Relaxed surfaces of TaVTiO7 (P213)

Miller indices refer to the conventional cell with roughly a = 8.8 Å. A slab's termination, or an adsorbate's site, needn't be the most stable one. Unless it was free, the lattice is the bulk crystal's, which may come from another functional.

A (100) slab (28 O, 4 Ta, 4 Ti and 4 V atoms), relaxed in r2SCAN with the first 16 atoms held:
40
Lattice="8.7688 0 0 0 8.7688 0 0 0 24.8594" pbc="T T F"
O 6.978 7.813 9.419
O 8.088 1.597 9.716
O 5.981 3.655 9.668
O 4.817 6.175 9.943
Ti 7.707 3.323 10.048
V 5.385 7.768 9.987
O 0.729 8.088 10.584
O 3.429 3.952 10.777
O 5.34 8.336 11.581
O 8.039 3.704 11.774
Ti 1.061 7.707 12.31
O 3.952 1.79 12.416
V 3.384 3.384 12.371
O 0.681 5.981 12.642
O 2.788 8.039 12.691
O 1.79 3.429 12.939
O 3.706 0.605 6.314
O 0.836 4.823 6.531
Ti 3.329 1.058 7.813
V 1.005 5.414 7.975
O 0.336 7.048 7.99
O 3.847 2.878 8.141
O 1.473 0.762 8.197
O 2.744 5.375 8.41
Ta 0.052 8.683 9.015
O 0.054 4.399 9.098
O 4.387 8.752 9.06
Ta 4.212 4.358 9.168
Ta 4.557 8.743 13.19
O 8.713 0.014 13.259
Ta 8.717 4.298 13.344
O 4.383 4.366 13.298
O 6.025 0.99 13.95
O 7.297 5.146 14.161
O 4.924 7.262 14.215
V 7.765 1.029 14.384
O 8.435 2.662 14.37
Ti 5.441 5.443 14.544
O 7.935 0.436 15.828
O 5.065 4.994 16.044
